Relaxed structures: Pm-3m ScAl3(111) on Pm-3m SmRh(111)

3 cells of ScAl3(111) on 4 of SmRh(111), with [11-2] along [10-1]; the film is strained by −1.8% and −1.8% in the plane and +0.9% along its normal. The learned potential PET-MAD placed the film on the substrate, for up to three pairs of terminations. DFT then relaxed up to 6 Å on each side of the interface, with the rest of the substrate held and the rest of the film rigid, and the same atoms of each slab alone.

The interface (45 Al, 24 Rh, 15 Sc and 24 Sm atoms), relaxed in r2SCAN+rVV10:
108
Lattice="9.8095 0 0 -4.9047 8.4952 0 0 0 35.84" pbc="T T F"
Sm 0 0.001 6.97
Sm 4.904 0.001 6.97
Sm -2.453 4.249 6.97
Sm 2.452 4.249 6.97
Rh -0.004 2.829 7.974
Rh 4.901 2.829 7.974
Rh -2.456 7.077 7.974
Rh 2.449 7.077 7.974
Sm 2.453 1.415 8.86
Sm 7.357 1.415 8.86
Sm 0 5.662 8.86
Sm 4.905 5.662 8.86
Rh 2.451 4.246 9.736
Rh 7.356 4.246 9.736
Rh -0.001 8.493 9.736
Rh 4.904 8.493 9.736
Sm 0.001 2.831 10.787
Sm 4.905 2.831 10.787
Sm -2.452 7.078 10.787
Sm 2.453 7.078 10.787
Rh 2.452 1.416 11.7
Rh 7.357 1.416 11.7
Rh 0 5.663 11.7
Rh 4.905 5.663 11.7
Sm 4.898 0.007 12.767
Sm 2.461 4.255 12.782
Sm 7.338 4.263 12.784
Sm 4.898 8.486 12.775
Rh -0.004 2.841 13.779
Rh 4.873 2.844 13.78
Rh -2.449 7.063 13.779
Rh 2.455 7.104 13.774
Sm 2.434 1.394 14.684
Sm 7.343 1.448 14.679
Sm 0.025 5.667 14.688
Sm 4.899 5.675 14.775
Rh 0.057 0.012 15.698
Rh 4.909 0.004 15.675
Rh 7.329 4.212 15.695
Rh 2.426 4.299 15.702
Sm 0.002 2.833 16.783
Sm 4.788 2.821 16.779
Sm -2.364 6.976 16.788
Sm 2.514 7.211 16.778
Rh 2.505 1.3 17.542
Rh 7.244 1.47 17.539
Rh 0.132 5.756 17.54
Rh 4.91 5.672 17.764
Al 6.523 0.027 19.5
Al 4.111 1.412 19.509
Al 8.933 1.385 19.483
Al 1.716 2.821 19.47
Al -0.818 4.345 19.473
Al -0.788 7.118 19.488
Sc 1.6 0.015 19.57
Sc 6.57 2.893 19.571
Al 4.083 4.209 19.573
Sc 1.671 5.65 19.575
Al -3.215 5.703 19.579
Al 4.062 7.134 19.57
Al -0.006 0.019 21.919
Sc 4.92 0.016 21.933
Al 2.471 1.442 21.895
Al 7.372 1.43 21.897
Al 4.924 2.85 21.93
Sc 0.01 2.852 21.899
Al -2.435 4.291 21.908
Al 2.476 4.253 21.918
Al 0.005 5.688 21.9
Al -2.441 7.106 21.93
Al 2.46 7.094 21.929
Sc 4.914 5.683 21.991
Al 3.282 0.021 24.3
Sc 8.187 0.02 24.302
Al 0.829 1.439 24.306
Al 5.734 1.436 24.302
Al -1.622 2.853 24.3
Sc 3.283 2.852 24.302
Al 0.829 4.268 24.302
Al 5.734 4.271 24.306
Sc -1.622 5.684 24.302
Al 3.282 5.684 24.3
Al -4.076 7.099 24.302
Al 0.829 7.103 24.306
Sc 1.645 0.019 26.632
Sc 6.549 2.851 26.632
Sc 1.644 5.683 26.632
Al 6.559 0.018 26.696
Al -0.812 1.429 26.698
Al 4.093 1.445 26.697
Al 1.654 2.85 26.696
Al -0.811 4.277 26.697
Al 4.092 4.261 26.698
Al -3.251 5.682 26.696
Al -0.812 7.093 26.698
Al 4.093 7.109 26.697
Sc 4.91 0.021 29.023
Sc 0.006 2.853 29.023
Sc 4.91 5.685 29.023
Al -0.008 0.022 29.12
Al 7.374 1.421 29.125
Al 2.468 1.453 29.122
Al 4.896 2.854 29.12
Al -2.436 4.285 29.122
Al 2.469 4.253 29.125
Al -0.008 5.685 29.12
Al -2.435 7.084 29.125
Al 2.468 7.117 29.122

The strained slab of Pm-3m ScAl3(111) alone (45 Al and 15 Sc atoms), relaxed in r2SCAN+rVV10:
60
Lattice="9.8095 0 0 -4.9047 8.4952 0 0 0 23.04" pbc="T T F"
Al -0.81 1.434 6.638
Al 4.094 4.266 6.638
Al -0.81 7.097 6.638
Al 6.57 0.027 6.657
Al 4.091 1.458 6.659
Al 1.665 2.859 6.657
Al -0.814 4.29 6.659
Al -3.24 5.691 6.657
Al 4.091 7.121 6.659
Sc 1.648 0.028 6.817
Sc 6.553 2.86 6.817
Sc 1.648 5.691 6.817
Al -0.006 0.034 9.123
Al 7.387 1.428 9.122
Al 2.473 1.456 9.116
Al 4.899 2.865 9.123
Al -2.431 4.288 9.116
Al 2.482 4.26 9.122
Al -0.006 5.697 9.123
Al -2.423 7.092 9.122
Al 2.473 7.119 9.116
Sc 4.92 0.031 9.186
Sc 0.016 2.862 9.186
Sc 4.92 5.694 9.186
Al 3.285 0.029 11.518
Sc 8.19 0.029 11.52
Al 0.832 1.448 11.524
Al 5.736 1.444 11.52
Al -1.62 2.861 11.518
Sc 3.285 2.861 11.52
Al 0.832 4.276 11.52
Al 5.736 4.279 11.524
Sc -1.619 5.692 11.52
Al 3.285 5.693 11.518
Al -4.073 7.108 11.52
Al 0.832 7.111 11.524
Sc 1.647 0.028 13.849
Sc 6.552 2.86 13.849
Sc 1.647 5.691 13.849
Al 6.561 0.027 13.914
Al -0.81 1.438 13.915
Al 4.096 1.454 13.915
Al 1.657 2.859 13.914
Al -0.809 4.285 13.915
Al 4.095 4.269 13.915
Al -3.248 5.69 13.914
Al -0.809 7.101 13.915
Al 4.096 7.117 13.915
Sc 4.913 0.03 16.241
Sc 0.008 2.861 16.241
Sc 4.913 5.693 16.241
Al -0.005 0.03 16.338
Al 7.377 1.429 16.342
Al 2.471 1.462 16.34
Al 4.899 2.862 16.338
Al -2.434 4.293 16.34
Al 2.472 4.261 16.342
Al -0.006 5.694 16.338
Al -2.433 7.093 16.342
Al 2.471 7.125 16.34

The interface (45 Al, 24 Rh, 15 Sc and 24 Sm atoms), relaxed in r2SCAN+rVV10:
108
Lattice="9.8095 0 0 -4.9047 8.4952 0 0 0 35.84" pbc="T T F"
Rh -0.003 2.824 6.821
Rh 4.902 2.824 6.821
Rh -2.456 7.072 6.821
Rh 2.449 7.072 6.821
Sm 2.451 1.412 7.296
Sm 7.356 1.412 7.296
Sm -0.001 5.66 7.296
Sm 4.903 5.66 7.296
Rh 0.001 0.001 8.327
Rh 4.906 0.001 8.327
Rh -2.451 4.249 8.327
Rh 2.453 4.249 8.327
Sm -0.001 2.83 9.359
Sm 4.904 2.83 9.359
Sm -2.453 7.078 9.359
Sm 2.451 7.078 9.359
Rh 2.449 1.415 10.261
Rh 7.354 1.415 10.261
Rh -0.003 5.663 10.261
Rh 4.902 5.663 10.261
Sm 0 0 11.208
Sm 4.905 0 11.208
Sm -2.452 4.248 11.208
Sm 2.452 4.248 11.208
Rh -0.002 2.837 12.335
Rh 4.894 2.828 12.332
Rh -2.452 7.094 12.331
Rh 2.436 7.095 12.332
Sm 2.434 1.433 13.227
Sm 7.361 1.433 13.223
Sm -0.007 5.66 13.223
Sm 4.896 5.67 13.211
Rh -0.004 0.02 14.227
Rh -2.451 4.254 14.229
Rh 2.438 4.251 14.229
Rh 4.902 0.01 14.281
Sm 4.905 2.808 15.23
Sm -2.427 7.106 15.221
Sm 2.425 7.104 15.224
Sm -0.006 2.842 15.295
Rh 4.905 5.667 16.021
Rh 7.417 1.44 16.199
Rh 2.402 1.477 16.205
Rh -0.015 5.619 16.199
Sm 2.54 4.316 17.172
Sm 7.264 4.318 17.171
Sm 4.913 8.396 17.171
Sm 4.906 0 17.251
Al 2.458 1.413 18.823
Al 7.334 1.423 18.81
Al 0.01 5.686 18.816
Al 4.887 2.804 19.347
Al 2.442 7.127 19.348
Al -2.41 7.084 19.378
Sc 0.002 2.841 19.704
Sc 4.907 5.666 19.67
Al 0.185 0.05 19.991
Sc 4.911 0.01 20.019
Al 7.291 4.042 19.994
Al 2.312 4.417 19.993
Sc 8.132 0.003 22.083
Sc 3.272 2.789 22.064
Sc -1.616 5.68 22.082
Al 0.793 1.434 22.195
Al 5.729 1.458 22.183
Al -1.604 2.833 22.199
Al 0.804 4.214 22.193
Al 5.695 4.264 22.166
Al 3.298 5.666 22.171
Al 0.844 7.044 22.18
Al 5.709 7.046 22.161
Al -1.686 8.475 22.17
Al 4.082 1.412 24.541
Al 8.987 1.409 24.537
Al 1.631 2.826 24.535
Sc 6.536 2.825 24.537
Al -0.822 4.244 24.541
Al 4.082 4.241 24.537
Sc 1.631 5.657 24.537
Al 6.536 5.658 24.535
Al -0.822 7.072 24.537
Al 4.082 7.076 24.541
Sc -3.273 8.489 24.537
Al 1.631 8.489 24.535
Al 2.441 1.402 26.932
Al 7.347 1.418 26.932
Sc -0.007 2.824 26.866
Al 4.907 2.823 26.93
Al 2.442 4.25 26.932
Al 7.346 4.234 26.932
Al 0.003 5.655 26.93
Sc 4.898 5.656 26.866
Al -2.463 7.082 26.932
Al 2.441 7.066 26.932
Sc -0.007 8.488 26.866
Al 4.907 8.487 26.93
Sc 3.259 2.826 29.257
Sc -1.646 5.658 29.257
Sc 3.259 8.489 29.257
Al 0.818 1.394 29.359
Al 5.722 1.426 29.357
Al 8.15 2.827 29.355
Al 5.723 4.226 29.359
Al 0.817 4.258 29.357
Al 3.245 5.658 29.355
Al -4.088 7.09 29.357
Al 0.818 7.058 29.359
Al -1.66 8.49 29.355
